Relaxed structures: I-42d AgGaTe2(110) on I-42d CuInTe2(110)

1 cell of AgGaTe2(110) on 1 of CuInTe2(110), with [1-11] along [1-11]; the film is strained by +2.8% and −1.8% in the plane and −0.8% along its normal. The learned potential PET-MAD placed the film on the substrate, for up to three pairs of terminations. DFT then relaxed up to 6 Å on each side of the interface, with the rest of the substrate held and the rest of the film rigid, and the same atoms of each slab alone.

The interface (10 Ag, 11 Cu, 10 Ga, 11 In and 42 Te atoms), relaxed in r2SCAN+rVV10:
84
Lattice="7.5997 0 0 -2.5272 7.1672 0 0 0 60.48" pbc="T T F"
Te 2.294 6.181 7.798
Te -0.016 2.795 7.909
In 7.072 0.182 8.732
Cu 2.158 3.858 8.718
Te 3.759 2.514 10.126
Cu 1.48 7.069 10.062
In -1.269 3.646 10.257
Te -1.065 6.421 10.427
Te 2.629 6.36 12.278
In 2.54 3.551 12.432
Cu -2.525 7.165 12.414
Te -0.084 2.565 12.581
Te -1.348 6.149 14.475
In 3.8 0 14.626
Cu -1.264 3.584 14.626
Te 3.889 2.81 14.776
Te 0.089 2.81 16.671
In 0 0 16.821
Cu 2.536 3.584 16.821
Te 2.452 6.149 16.971
Te 3.715 2.565 18.866
Cu 3.8 0 19.016
In -1.264 3.584 19.016
Te -1.174 6.394 19.166
Te 2.625 6.394 21.061
Cu 0 0 21.211
In 2.536 3.584 21.211
Te -0.084 2.565 21.361
Te -1.348 6.149 23.256
In 3.8 0 23.406
Cu -1.264 3.584 23.406
Te 3.889 2.81 23.557
Te 0.104 2.795 25.412
Cu 2.538 3.602 25.584
In -2.516 7.154 25.614
Te 2.447 6.165 25.772
Te 3.736 2.567 27.598
In -1.248 3.581 27.733
Cu 1.279 7.163 27.841
Te -1.185 6.377 27.976
In 2.556 3.572 29.928
Te 2.581 6.4 29.928
Te -0.029 2.536 30.012
Cu 5.062 7.13 30.028
Ga 3.836 0.021 32.114
Te -1.246 6.389 32.132
Te 3.858 2.632 32.206
Ag -1.162 3.653 32.258
Te 2.588 6.299 34.247
Ga -2.509 7.14 34.337
Te -0.006 2.609 34.517
Ag 2.58 3.545 34.465
Te -1.297 6.195 36.485
Ga -1.232 3.563 36.63
Ag 1.326 7.088 36.576
Te 3.885 2.694 36.722
Te 0.076 2.723 38.749
Ga 2.578 3.553 38.823
Ag -2.486 7.136 38.817
Te 2.525 6.186 38.898
Te 3.795 2.604 40.963
Ag -1.217 3.558 41.039
Ga 1.313 7.138 41.04
Te -1.19 6.312 41.113
Te 2.612 6.306 43.183
Te -0.012 2.602 43.332
Ag 2.577 3.553 43.251
Ga -2.486 7.136 43.257
Te -1.268 6.187 45.397
Te 3.874 2.729 45.547
Ga -1.223 3.554 45.474
Ag 1.319 7.141 45.473
Te 0.076 2.723 47.617
Ga 2.578 3.553 47.691
Ag -2.486 7.136 47.685
Te 2.525 6.186 47.765
Te 3.877 2.6 49.775
Ga 1.217 7.139 49.875
Te -1.239 6.166 49.977
Ag -0.969 3.297 50.148
Ag 2.015 3.681 51.441
Ga 7.268 0.349 51.512
Te 2.457 6.386 52.055
Te -0.115 2.561 52.677

The strained slab of I-42d AgGaTe2(110) alone (10 Ag, 10 Ga and 20 Te atoms), relaxed in r2SCAN+rVV10:
40
Lattice="7.5997 0 0 -2.5272 7.1672 0 0 0 34.56" pbc="T T F"
Te 3.73 2.547 6.744
Te -1.342 6.39 7.395
Ga 3.47 0.364 7.942
Ag 5.818 3.701 8.003
Ag 2.864 3.275 9.254
Te 2.547 6.154 9.448
Ga 4.997 7.141 9.551
Te 0.069 2.605 9.663
Te -1.319 6.198 11.662
Ag 1.296 7.112 11.736
Te 3.889 2.724 11.806
Ga -1.201 3.566 11.757
Te 0.075 2.722 13.891
Ga 2.577 3.552 13.966
Te 2.524 6.185 14.04
Ag -2.487 7.135 13.96
Te 3.794 2.603 16.106
Ag -1.218 3.557 16.181
Ga 1.312 7.137 16.183
Te -1.191 6.311 16.255
Te 2.612 6.306 18.325
Ag 2.576 3.552 18.394
Ga -2.487 7.135 18.4
Te -0.012 2.601 18.474
Te -1.269 6.186 20.54
Ga -1.224 3.553 20.617
Ag 1.318 7.14 20.615
Te 3.873 2.728 20.689
Te 0.075 2.722 22.759
Ga 2.577 3.552 22.834
Ag -2.487 7.135 22.828
Te 2.524 6.185 22.908
Te 3.876 2.599 24.918
Ga 1.216 7.138 25.018
Te -1.24 6.165 25.12
Ag -0.97 3.296 25.29
Ag 2.014 3.68 26.583
Ga 7.268 0.348 26.654
Te 2.456 6.385 27.198
Te -0.116 2.56 27.82
